Relaxed structures from a DFT study of the reaction Mo(C6H6)* → Mo* + C6H6* on Mo(110) precovered with 10.7 O per nm²

They can include metastable forms and reference structures, such as a clean host or a free molecule. Learned potentials proposed many of the starting structures, and made any amorphous part.

A slab (Mo64O12), relaxed in rev-vdW-DF2 with the first 32 atoms held:
76
Lattice="10.9074 0 0 -3.6358 10.2836 0 0 0 25" pbc="T T F"
Mo 0 0 6
Mo 2.727 0 6
Mo 5.454 0 6
Mo 8.181 0 6
Mo -0.909 2.571 6
Mo 1.818 2.571 6
Mo 4.545 2.571 6
Mo 7.272 2.571 6
Mo -1.818 5.142 6
Mo 0.909 5.142 6
Mo 3.636 5.142 6
Mo 6.363 5.142 6
Mo -2.727 7.713 6
Mo 0 7.713 6
Mo 2.727 7.713 6
Mo 5.454 7.713 6
Mo 0.909 1.285 8.226
Mo 3.636 1.285 8.226
Mo 6.363 1.285 8.226
Mo 9.089 1.285 8.226
Mo 0 3.856 8.226
Mo 2.727 3.856 8.226
Mo 5.454 3.856 8.226
Mo 8.181 3.856 8.226
Mo -0.909 6.427 8.226
Mo 1.818 6.427 8.226
Mo 4.545 6.427 8.226
Mo 7.272 6.427 8.226
Mo -1.818 8.998 8.226
Mo 0.909 8.998 8.226
Mo 3.636 8.998 8.226
Mo 6.363 8.998 8.226
Mo 0.947 5.125 10.445
Mo 3.665 5.125 10.439
Mo -0.871 10.267 10.445
Mo 1.847 10.267 10.439
Mo -0.872 2.552 10.494
Mo 1.856 2.555 10.482
Mo 4.558 2.553 10.469
Mo 7.282 2.563 10.483
Mo -1.79 5.134 10.474
Mo 6.38 5.127 10.472
Mo -2.69 7.694 10.494
Mo 0.038 7.697 10.481
Mo 2.74 7.695 10.468
Mo 5.464 7.705 10.484
Mo -3.608 10.276 10.474
Mo 4.562 10.269 10.472
Mo 3.771 1.218 12.646
Mo 1.954 6.36 12.646
Mo 1.039 1.09 12.739
Mo 9.178 1.217 12.726
Mo 6.462 1.3 12.655
Mo 0.067 3.75 12.656
Mo 2.736 3.841 12.697
Mo 8.257 3.8 12.722
Mo 5.466 3.889 12.749
Mo -0.779 6.232 12.739
Mo 4.644 6.442 12.655
Mo 7.361 6.359 12.725
Mo -1.75 8.892 12.656
Mo 6.439 8.942 12.722
Mo 0.918 8.982 12.697
Mo 3.649 9.031 12.748
O 1.415 2.792 13.829
O 4.075 2.817 13.837
O -0.403 7.934 13.829
O 2.257 7.959 13.837
O 10.516 0.294 13.914
O 7.705 0.378 13.909
O 6.802 2.905 13.878
O 9.608 2.878 13.879
O 8.698 5.436 13.914
O 5.887 5.52 13.908
O 4.984 8.047 13.878
O 7.79 8.019 13.879
